Relaxed structures from a DFT study of Ge on Ga's site in free-standing monolayer GaTe

They can include metastable forms and reference structures, such as a clean host or a free molecule. Learned potentials proposed many of the starting structures, and made any amorphous part.

A slab (Ga71GeTe72, charge -1), relaxed in HSE06:
144
Lattice="24.5458 0 0 -12.2729 21.2573 0 0 0 21" pbc="T T F"
Te -0.004 2.471 7.601
Te -10.136 20.02 7.599
Te 4.104 2.369 7.716
Te 2.063 5.952 7.742
Te -6.087 20.069 7.741
Te 8.208 2.366 7.756
Te 12.299 2.361 7.809
Te 16.387 2.353 7.848
Te -2.062 5.902 7.799
Te 6.153 5.925 7.756
Te 10.246 5.915 7.794
Te 14.332 5.902 7.826
Te 18.417 5.881 7.84
Te -4.097 9.444 7.817
Te 16.364 9.447 7.833
Te -0.002 9.462 7.789
Te 4.105 9.48 7.783
Te 8.194 9.47 7.808
Te 12.278 9.46 7.825
Te -6.142 12.987 7.816
Te -2.044 12.991 7.807
Te 2.057 13.007 7.819
Te 6.15 13.024 7.829
Te 10.231 13.014 7.846
Te 14.302 13.008 7.838
Te -8.192 16.522 7.797
Te -4.079 16.524 7.788
Te 0.021 16.536 7.819
Te -2.01 20.072 7.783
Te 2.082 20.072 7.831
Te 20.46 2.286 7.938
Te 4.125 16.553 7.873
Te 12.209 16.576 7.936
Te 8.232 16.598 7.974
Te 6.217 20.088 7.975
Te 10.34 20.142 7.96
Ga 2.022 3.552 8.927
Ga -8.187 21.232 8.927
Ga 8.204 0 9.01
Ga -1.993 3.523 9.036
Ga 6.14 3.545 8.982
Ga 10.238 3.545 9.034
Ga 0.003 7.084 9.016
Ga 4.102 7.105 9.01
Ga 8.189 7.093 9.033
Ga 2.049 10.633 9.044
Ga -6.136 17.718 9.015
Ga -2.04 17.716 9.044
Ga -10.219 17.772 9.034
Ga 16.384 -0.001 9.124
Ga 0.308 0.18 9.066
Ga 14.338 3.537 9.079
Ga 18.425 3.527 9.123
Ga -4.085 7.08 9.073
Ga 12.283 7.091 9.064
Ga 16.377 7.079 9.081
Ga -6.134 10.631 9.074
Ga -2.046 10.628 9.055
Ga 10.232 10.648 9.077
Ga 14.32 10.643 9.08
Ga 6.143 10.651 9.055
Ga -8.184 14.18 9.071
Ga -4.092 14.172 9.054
Ga 0.002 14.173 9.064
Ga 4.1 14.181 9.093
Ga 8.191 14.189 9.122
Ga 12.268 14.193 9.12
Ga 2.059 17.718 9.093
Ga 0.023 21.251 9.056
Ga 6.148 17.721 9.193
Ga 10.246 17.842 9.286
Ga 8.302 21.209 9.288
Ga 4.043 -0.001 11.383
Ga 2.021 3.502 11.383
Ga 6.134 3.541 11.433
Ga 8.17 0.001 11.46
Ga -2.008 3.502 11.496
Ga 10.225 3.543 11.486
Ga 14.327 3.538 11.532
Ga -4.083 7.068 11.526
Ga 0.005 7.071 11.469
Ga 4.085 7.074 11.461
Ga 8.181 7.083 11.485
Ga 12.277 7.088 11.515
Ga 16.375 7.08 11.534
Ga -6.134 10.63 11.526
Ga -2.047 10.62 11.508
Ga 2.041 10.616 11.497
Ga 6.12 10.613 11.507
Ga 10.228 10.638 11.53
Ga 14.319 10.641 11.533
Ga -8.193 14.187 11.523
Ga -4.099 14.174 11.507
Ga -0.011 14.165 11.515
Ga 4.08 14.16 11.546
Ga -6.147 17.726 11.467
Ga -2.059 17.717 11.497
Ga 2.03 17.71 11.547
Ga -10.244 17.768 11.494
Ga -0.021 21.251 11.508
Ga 18.422 3.52 11.573
Ga 8.146 14.142 11.569
Ga 12.26 14.194 11.57
Ga 6.119 17.704 11.645
Ge 12.05 21.128 11.55
Ga 4.048 21.241 11.571
Ga 10.148 17.811 11.765
Ga 8.227 21.14 11.767
Te 4.082 2.356 12.642
Te 0.052 2.334 12.718
Te 8.166 2.364 12.71
Te -2.019 5.882 12.739
Te 2.051 5.863 12.678
Te 6.131 5.89 12.71
Te 10.221 5.901 12.744
Te 0 9.426 12.74
Te 4.079 9.418 12.742
Te -4.11 16.545 12.74
Te -8.189 16.568 12.736
Te -10.226 20.135 12.719
Te -6.17 20.101 12.678
Te -2.078 20.08 12.742
Te 12.257 2.361 12.753
Te 16.349 2.362 12.811
Te 20.49 2.374 12.807
Te 14.315 5.907 12.774
Te 18.416 5.906 12.795
Te -4.085 9.442 12.768
Te 8.174 9.435 12.752
Te 12.273 9.445 12.773
Te 16.366 9.449 12.776
Te 6.101 12.939 12.798
Te -6.139 12.999 12.767
Te -2.058 12.984 12.759
Te 2.023 12.967 12.767
Te 10.22 12.978 12.809
Te 14.323 12.995 12.793
Te -0.032 16.526 12.767
Te 4.04 16.504 12.828
Te 12.301 16.557 12.805
Te 1.983 20.071 12.799
Te 8.127 16.439 12.874
Te 6.028 20.075 12.876
Te 9.806 19.832 13.401

A slab (Ga71GeTe72, charge -1), relaxed in HSE06:
144
Lattice="24.5458 0 0 -12.2729 21.2573 0 0 0 21" pbc="T T F"
Te 0 2.472 7.601
Te -10.133 20.022 7.601
Te 4.107 2.371 7.716
Te 2.066 5.952 7.743
Te -6.085 20.07 7.742
Te 8.21 2.367 7.758
Te 12.3 2.362 7.808
Te 16.389 2.354 7.846
Te -2.058 5.903 7.797
Te 6.155 5.926 7.758
Te 10.248 5.916 7.793
Te 14.334 5.903 7.824
Te 18.419 5.883 7.838
Te -4.095 9.445 7.817
Te 16.366 9.448 7.83
Te 0 9.463 7.789
Te 4.107 9.481 7.782
Te 8.196 9.47 7.807
Te 12.28 9.461 7.823
Te -6.14 12.988 7.816
Te -2.041 12.992 7.807
Te 2.06 13.008 7.818
Te 6.153 13.026 7.828
Te 10.233 13.015 7.844
Te 14.304 13.009 7.836
Te -8.19 16.523 7.796
Te -4.077 16.525 7.788
Te 0.023 16.537 7.819
Te -2.008 20.073 7.783
Te 2.085 20.073 7.829
Te 20.462 2.286 7.936
Te 4.127 16.554 7.871
Te 12.211 16.577 7.933
Te 8.235 16.599 7.972
Te 6.22 20.09 7.973
Te 10.337 20.139 7.951
Ga 2.026 3.553 8.929
Ga -8.182 21.235 8.929
Ga 8.206 0.001 9.011
Ga 0.304 0.176 9.047
Ga -1.991 3.524 9.035
Ga 6.143 3.546 8.984
Ga 10.24 3.546 9.034
Ga 0.005 7.085 9.017
Ga 4.104 7.106 9.011
Ga 8.191 7.095 9.033
Ga 2.052 10.634 9.044
Ga -6.134 17.719 9.015
Ga -2.038 17.717 9.044
Ga -10.217 17.77 9.034
Ga 16.387 0.001 9.122
Ga 14.341 3.538 9.077
Ga 18.428 3.528 9.121
Ga -4.082 7.081 9.071
Ga 12.285 7.092 9.062
Ga 16.379 7.08 9.079
Ga -6.132 10.631 9.072
Ga -2.043 10.629 9.054
Ga 10.234 10.65 9.075
Ga 14.321 10.644 9.078
Ga 6.145 10.652 9.054
Ga -8.182 14.181 9.069
Ga -4.089 14.173 9.054
Ga 0.004 14.174 9.063
Ga 4.103 14.182 9.092
Ga 8.194 14.191 9.12
Ga 12.269 14.194 9.118
Ga 2.061 17.719 9.092
Ga 0.025 21.252 9.055
Ga 6.151 17.722 9.191
Ga 10.249 17.843 9.285
Ga 8.305 21.21 9.288
Ga 4.047 -0.001 11.385
Ga 2.022 3.503 11.385
Ga 6.136 3.542 11.434
Ga 8.172 0.001 11.462
Ga -2.007 3.502 11.494
Ga 10.227 3.543 11.486
Ga 14.33 3.539 11.53
Ga -4.081 7.069 11.524
Ga 0.007 7.071 11.469
Ga 4.087 7.075 11.462
Ga 8.183 7.085 11.485
Ga 12.279 7.089 11.514
Ga 16.377 7.081 11.532
Ga -6.132 10.631 11.525
Ga -2.045 10.621 11.507
Ga 2.043 10.617 11.497
Ga 6.122 10.615 11.506
Ga 10.23 10.64 11.528
Ga 14.321 10.642 11.531
Ga -8.191 14.188 11.522
Ga -4.097 14.175 11.506
Ga -0.009 14.166 11.515
Ga 4.083 14.162 11.545
Ga -6.145 17.727 11.468
Ga -2.057 17.717 11.497
Ga 2.033 17.712 11.546
Ga -10.242 17.768 11.494
Ge 12.056 21.133 11.529
Ga -0.018 21.251 11.507
Ga 18.424 3.521 11.57
Ga 8.149 14.145 11.567
Ga 12.262 14.196 11.568
Ga 6.123 17.706 11.643
Ga 4.053 21.241 11.569
Ga 10.152 17.816 11.764
Ga 8.233 21.141 11.766
Te 4.083 2.357 12.644
Te 0.052 2.329 12.714
Te 8.169 2.365 12.711
Te -2.017 5.882 12.738
Te 2.052 5.864 12.68
Te 6.134 5.891 12.711
Te 10.223 5.902 12.743
Te 0.002 9.427 12.74
Te 4.081 9.419 12.742
Te -4.108 16.545 12.74
Te -8.187 16.568 12.736
Te -10.228 20.138 12.712
Te -6.168 20.101 12.68
Te -2.074 20.081 12.742
Te 12.26 2.362 12.752
Te 16.352 2.362 12.809
Te 20.492 2.376 12.805
Te 14.318 5.907 12.772
Te 18.417 5.907 12.793
Te -4.083 9.442 12.767
Te 8.176 9.437 12.751
Te 12.275 9.446 12.771
Te 16.367 9.45 12.775
Te 6.104 12.94 12.796
Te -6.137 13 12.766
Te -2.055 12.985 12.759
Te 2.026 12.968 12.766
Te 10.222 12.979 12.807
Te 14.324 12.996 12.791
Te -0.029 16.527 12.766
Te 4.044 16.506 12.826
Te 12.303 16.558 12.803
Te 1.986 20.073 12.797
Te 8.131 16.442 12.872
Te 6.033 20.077 12.873
Te 9.815 19.837 13.399

A slab (Ga71GeTe72, charge +1), relaxed in rev-vdW-DF2:
144
Lattice="24.6431 0 0 -12.3216 21.3416 0 0 0 21" pbc="T T F"
Te 0 2.408 8.023
Te 4.125 2.381 7.969
Te 8.223 2.372 8.006
Te 12.321 2.371 8.008
Te 16.42 2.372 8.005
Te 20.518 2.382 7.968
Te -2.056 5.945 7.987
Te 2.057 5.945 7.989
Te 6.166 5.934 8.006
Te 10.27 5.929 8.007
Te 14.373 5.929 8.007
Te 18.478 5.935 8.006
Te -4.109 9.489 8.011
Te 0 9.49 8.006
Te 4.109 9.489 8.01
Te 8.214 9.485 8.007
Te 12.322 9.483 8.007
Te 16.429 9.485 8.007
Te -6.158 13.039 8.01
Te -2.053 13.043 8.009
Te 2.053 13.043 8.009
Te 6.159 13.039 8.01
Te 10.265 13.034 8.006
Te 14.379 13.034 8.005
Te -8.204 16.59 7.992
Te -4.103 16.597 8.006
Te 0 16.598 8.009
Te 4.103 16.596 8.005
Te 8.202 16.588 7.99
Te 12.322 16.576 7.968
Te -10.238 20.138 8.017
Te 10.239 20.14 8.019
Te -6.147 20.152 7.99
Te -2.05 20.155 8.01
Te 2.05 20.155 8.01
Te 6.147 20.151 7.991
Ga 0.001 0.001 9.124
Ga 4.15 0.025 9.258
Ga 8.224 0.003 9.285
Ga 12.322 0.004 9.292
Ga 16.419 0.003 9.285
Ga 20.492 0.026 9.257
Ga 2.101 3.585 9.257
Ga 6.176 3.565 9.277
Ga 10.275 3.562 9.29
Ga 14.368 3.562 9.29
Ga 18.467 3.565 9.277
Ga 22.542 3.586 9.256
Ga 0 7.122 9.278
Ga 4.114 7.121 9.285
Ga 8.222 7.117 9.29
Ga 12.322 7.114 9.29
Ga 16.421 7.117 9.289
Ga 20.53 7.12 9.285
Ga -2.054 10.674 9.29
Ga 2.055 10.674 9.29
Ga 6.165 10.669 9.292
Ga 10.269 10.662 9.29
Ga 14.375 10.662 9.289
Ga 18.479 10.669 9.292
Ga -4.105 14.225 9.29
Ga 0 14.227 9.291
Ga 4.105 14.226 9.29
Ga 8.213 14.218 9.285
Ga 12.322 14.208 9.278
Ga 16.431 14.218 9.285
Ga 10.269 17.733 9.254
Ga 14.372 17.733 9.257
Ga -6.153 17.782 9.278
Ga -2.05 17.784 9.29
Ga 2.051 17.784 9.29
Ga 6.153 17.78 9.279
Ge -12.32 21.339 11.648
Ga 4.157 0.038 11.71
Ga 8.219 0.005 11.744
Ga 16.425 0.005 11.744
Ga 20.49 0.038 11.709
Ga 2.111 3.581 11.708
Ga 6.179 3.567 11.737
Ga 10.275 3.561 11.748
Ga 14.368 3.561 11.747
Ga 18.465 3.566 11.737
Ga 22.532 3.581 11.708
Ga 0 7.118 11.735
Ga 4.113 7.114 11.745
Ga 8.222 7.117 11.747
Ga 12.322 7.114 11.749
Ga 16.422 7.117 11.747
Ga 20.531 7.114 11.745
Ga -2.054 10.672 11.747
Ga 2.055 10.672 11.747
Ga 10.269 10.662 11.747
Ga 14.375 10.662 11.747
Ga -4.106 14.226 11.747
Ga 0 14.228 11.749
Ga 4.107 14.226 11.748
Ga 8.217 14.222 11.745
Ga 12.322 14.207 11.738
Ga 16.427 14.221 11.744
Ga 10.278 17.724 11.706
Ga 14.364 17.725 11.709
Ga -6.156 17.782 11.735
Ga -2.052 17.784 11.747
Ga 2.052 17.784 11.748
Ga 6.156 17.782 11.736
Ga 12.322 0.004 11.75
Ga 6.165 10.669 11.75
Ga 18.479 10.669 11.75
Te 0 2.342 12.925
Te -10.292 20.171 12.931
Te 10.294 20.169 12.928
Te 4.116 2.377 13.026
Te 8.216 2.373 13.024
Te 12.322 2.372 13.032
Te 16.427 2.373 13.024
Te 20.527 2.377 13.025
Te -2.044 5.918 13.024
Te 2.045 5.918 13.023
Te 6.163 5.928 13.024
Te 10.269 5.929 13.031
Te 14.375 5.929 13.031
Te 18.481 5.928 13.023
Te -4.105 9.481 13.027
Te 0 9.479 13.024
Te 4.106 9.481 13.027
Te 8.215 9.484 13.032
Te 12.322 9.484 13.031
Te 16.428 9.484 13.032
Te -6.163 13.046 13.028
Te -2.054 13.042 13.03
Te 2.054 13.042 13.03
Te 6.163 13.046 13.028
Te 10.269 13.039 13.024
Te 14.375 13.039 13.024
Te -8.22 16.612 13.02
Te -4.112 16.602 13.025
Te 0 16.599 13.03
Te 4.112 16.602 13.026
Te 8.221 16.613 13.021
Te 12.32 16.588 13.026
Te -6.173 20.154 13.023
Te -2.057 20.156 13.028
Te 2.058 20.156 13.028
Te 6.176 20.154 13.021

A slab (Ga71GeTe72, net moment 1 μB), relaxed in rev-vdW-DF2:
144
Lattice="24.6431 0 0 -12.3216 21.3416 0 0 0 21" pbc="T T F"
Te 10.23 20.134 7.949
Te 0 2.414 7.951
Te 4.111 2.374 7.997
Te 8.217 2.374 7.993
Te 12.321 2.371 7.998
Te 16.426 2.374 7.992
Te 20.532 2.374 7.996
Te -2.055 5.931 7.991
Te 2.055 5.931 7.991
Te 6.164 5.929 7.993
Te 10.268 5.928 7.996
Te 14.375 5.928 7.996
Te 18.479 5.929 7.992
Te -4.109 9.488 7.995
Te 0 9.486 7.999
Te 4.108 9.488 7.995
Te 8.214 9.485 7.998
Te 12.321 9.485 7.995
Te 16.429 9.485 7.998
Te -6.159 13.039 7.994
Te -2.054 13.041 7.997
Te 2.054 13.041 7.996
Te 6.158 13.039 7.994
Te 10.269 13.038 7.991
Te 14.374 13.038 7.991
Te -8.212 16.596 7.989
Te -4.106 16.598 7.998
Te 0 16.599 7.996
Te 4.105 16.598 7.997
Te 8.212 16.596 7.988
Te 12.322 16.595 7.995
Te -10.23 20.135 7.95
Te -6.157 20.156 7.99
Te -2.05 20.155 7.995
Te 2.05 20.155 7.994
Te 6.156 20.155 7.988
Ga 0 -0.001 9.185
Ga 8.217 0.001 9.274
Ga 12.321 0 9.275
Ga 16.425 0.001 9.272
Ga -2.051 3.56 9.259
Ga 2.051 3.56 9.259
Ga 6.168 3.561 9.273
Ga 10.268 3.558 9.275
Ga 14.375 3.558 9.274
Ga 18.475 3.561 9.272
Ga -4.109 7.116 9.274
Ga 0 7.113 9.271
Ga 4.109 7.116 9.274
Ga 8.215 7.113 9.274
Ga 12.321 7.114 9.275
Ga 16.428 7.113 9.274
Ga -6.16 10.671 9.275
Ga -2.056 10.671 9.275
Ga 2.056 10.671 9.275
Ga 6.16 10.671 9.275
Ga 10.269 10.67 9.273
Ga 14.374 10.67 9.273
Ga -8.214 14.225 9.272
Ga -4.108 14.225 9.275
Ga 0 14.227 9.275
Ga 4.108 14.225 9.274
Ga 8.214 14.225 9.271
Ga 12.321 14.219 9.27
Ga -10.263 17.785 9.258
Ga -6.161 17.785 9.269
Ga -2.052 17.786 9.275
Ga 2.052 17.786 9.274
Ga 6.161 17.785 9.268
Ga 10.263 17.784 9.257
Ga -8.212 21.337 9.258
Ga 8.211 21.337 9.257
Ga 4.118 0.004 11.716
Ga 8.218 0 11.734
Ga 12.321 -0.001 11.732
Ga 16.425 0 11.732
Ga 20.525 0.004 11.715
Ga 2.063 3.564 11.717
Ga 6.17 3.562 11.73
Ga 10.268 3.558 11.732
Ga 14.375 3.558 11.731
Ga 18.473 3.562 11.729
Ga 22.581 3.563 11.717
Ga -4.109 7.116 11.734
Ga 0 7.111 11.728
Ga 4.109 7.117 11.734
Ga 8.215 7.114 11.732
Ga 12.322 7.114 11.732
Ga 16.428 7.114 11.731
Ga -6.16 10.671 11.732
Ga -2.056 10.67 11.732
Ga 2.056 10.67 11.732
Ga 6.16 10.671 11.732
Ga 10.268 10.67 11.73
Ga 14.375 10.67 11.73
Ga -8.213 14.225 11.732
Ga -4.109 14.225 11.732
Ga 0 14.227 11.733
Ga 4.108 14.225 11.731
Ga 8.213 14.225 11.732
Ga 12.321 14.217 11.727
Ga -6.163 17.786 11.727
Ga -2.053 17.786 11.732
Ga 2.052 17.786 11.731
Ga 6.162 17.786 11.725
Ga 10.266 17.774 11.715
Ga 14.376 17.774 11.716
Ge -0.001 -0.001 11.784
Te 4.108 2.372 12.998
Te 8.216 2.374 13.012
Te 12.322 2.372 13.008
Te 16.427 2.374 13.011
Te 20.534 2.371 12.997
Te -2.052 5.922 13.007
Te 2.052 5.922 13.007
Te 6.164 5.928 13.013
Te 10.267 5.928 13.01
Te 14.376 5.928 13.01
Te 18.479 5.928 13.012
Te -4.109 9.488 13.013
Te 0 9.482 13.007
Te 4.109 9.489 13.013
Te 8.215 9.485 13.008
Te 12.322 9.486 13.009
Te 16.428 9.485 13.008
Te -6.159 13.039 13.013
Te -2.055 13.041 13.011
Te 2.054 13.042 13.01
Te 6.159 13.04 13.012
Te 10.27 13.04 13.01
Te 14.373 13.04 13.011
Te -8.219 16.604 13.005
Te -4.11 16.6 13.006
Te 0 16.6 13.01
Te 4.11 16.6 13.005
Te 8.218 16.603 13.004
Te 12.321 16.598 12.995
Te -10.206 20.121 13.049
Te 10.206 20.12 13.048
Te -6.166 20.157 13.006
Te -2.05 20.155 13.013
Te 2.05 20.155 13.012
Te 6.166 20.157 13.005
Te 0 2.442 13.051

A slab (Ga71GeTe72, charge -1), relaxed in rev-vdW-DF2:
144
Lattice="24.6431 0 0 -12.3216 21.3416 0 0 0 21" pbc="T T F"
Te -0.013 2.503 7.616
Te -10.161 20.08 7.615
Te 4.109 2.373 7.794
Te 8.234 2.375 7.822
Te 6.173 5.943 7.821
Te 2.069 5.97 7.81
Te 4.121 9.515 7.848
Te -6.117 20.15 7.809
Te -2.021 20.153 7.849
Te 12.34 2.37 7.874
Te 16.445 2.368 7.897
Te -2.071 5.928 7.857
Te 10.281 5.935 7.859
Te 14.386 5.926 7.885
Te 18.486 5.913 7.889
Te -4.113 9.486 7.877
Te -0.002 9.501 7.853
Te 8.223 9.501 7.872
Te 12.325 9.494 7.884
Te 16.429 9.485 7.892
Te -6.162 13.036 7.875
Te -2.051 13.043 7.871
Te 2.066 13.057 7.88
Te 6.174 13.071 7.886
Te 10.272 13.057 7.894
Te 14.364 13.051 7.886
Te -8.223 16.584 7.855
Te -4.095 16.59 7.851
Te 0.018 16.603 7.88
Te 4.137 16.616 7.923
Te 2.086 20.154 7.888
Te 20.538 2.316 7.971
Te 12.274 16.628 7.968
Te 8.26 16.655 7.997
Te 6.233 20.168 7.998
Te 10.37 20.215 7.972
Ga 2.004 3.555 9.009
Ga -8.242 21.3 9.009
Ga 8.231 -0.001 9.104
Ga 0.297 0.171 9.133
Ga -1.989 3.533 9.102
Ga 6.159 3.556 9.076
Ga 10.27 3.557 9.125
Ga 0.001 7.112 9.103
Ga 4.115 7.129 9.104
Ga 8.215 7.116 9.125
Ga -2.054 10.671 9.144
Ga 2.058 10.674 9.134
Ga 6.166 10.691 9.144
Ga -4.108 14.228 9.143
Ga -6.162 17.787 9.101
Ga -2.049 17.787 9.134
Ga -10.258 17.852 9.099
Ga 0.02 21.336 9.145
Ga 16.451 0.002 9.197
Ga 18.492 3.55 9.193
Ga 14.391 3.552 9.162
Ga -4.102 7.111 9.155
Ga 12.328 7.117 9.151
Ga 16.44 7.108 9.164
Ga -6.157 10.673 9.16
Ga 10.272 10.686 9.159
Ga 14.376 10.683 9.162
Ga -8.214 14.233 9.152
Ga 0.003 14.229 9.151
Ga 4.118 14.236 9.173
Ga 8.227 14.245 9.194
Ga 12.32 14.239 9.189
Ga 2.066 17.79 9.174
Ga 6.176 17.793 9.247
Ga 10.29 17.903 9.307
Ga 8.329 21.302 9.309
Ga 2.011 3.502 11.474
Ga 6.158 3.555 11.531
Ga -8.285 21.332 11.474
Ga 8.198 0 11.561
Ga -2.011 3.517 11.571
Ga 18.485 3.544 11.647
Ga 10.26 3.554 11.583
Ga 14.381 3.552 11.62
Ga 0.003 7.099 11.559
Ga 4.099 7.101 11.561
Ga 8.209 7.109 11.582
Ga 12.323 7.114 11.607
Ga 16.438 7.108 11.622
Ga 20.54 7.1 11.613
Ga -6.158 10.673 11.617
Ga -2.056 10.663 11.601
Ga 2.051 10.659 11.592
Ga 6.146 10.658 11.601
Ga 10.267 10.678 11.617
Ga 14.375 10.681 11.62
Ga -4.115 14.23 11.6
Ga -0.008 14.223 11.608
Ga 4.101 14.219 11.632
Ga 8.19 14.208 11.65
Ga 12.311 14.236 11.643
Ga 16.418 14.238 11.61
Ga -10.283 17.841 11.567
Ga -6.174 17.795 11.557
Ga -2.066 17.788 11.592
Ga 2.043 17.784 11.632
Ga -0.019 21.335 11.602
Ga 6.151 17.779 11.704
Ge 12.107 21.222 11.692
Ga 4.078 21.329 11.653
Ga 10.211 17.854 11.783
Ga 8.248 21.258 11.785
Te 4.089 2.361 12.754
Te 8.195 2.374 12.838
Te -2.032 5.901 12.847
Te 2.052 5.874 12.793
Te 6.154 5.911 12.838
Te -8.228 16.631 12.844
Te -6.21 20.181 12.792
Te 0.033 2.369 12.887
Te 12.306 2.371 12.872
Te 16.416 2.374 12.922
Te 20.566 2.385 12.896
Te 10.259 5.923 12.864
Te 14.372 5.928 12.89
Te 18.484 5.929 12.909
Te -4.103 9.481 12.887
Te 0.001 9.463 12.859
Te 4.097 9.46 12.865
Te 8.207 9.473 12.87
Te 12.32 9.483 12.888
Te 16.429 9.486 12.89
Te -6.163 13.049 12.886
Te -2.064 13.037 12.878
Te 2.038 13.023 12.884
Te 6.135 13.001 12.909
Te 10.264 13.03 12.919
Te 14.376 13.043 12.906
Te -4.128 16.611 12.858
Te -0.025 16.595 12.884
Te 4.072 16.578 12.93
Te 12.348 16.617 12.893
Te -10.257 20.186 12.883
Te -2.082 20.159 12.866
Te 2.004 20.153 12.911
Te 8.18 16.534 12.966
Te 6.088 20.157 12.968
Te 9.937 19.963 13.385
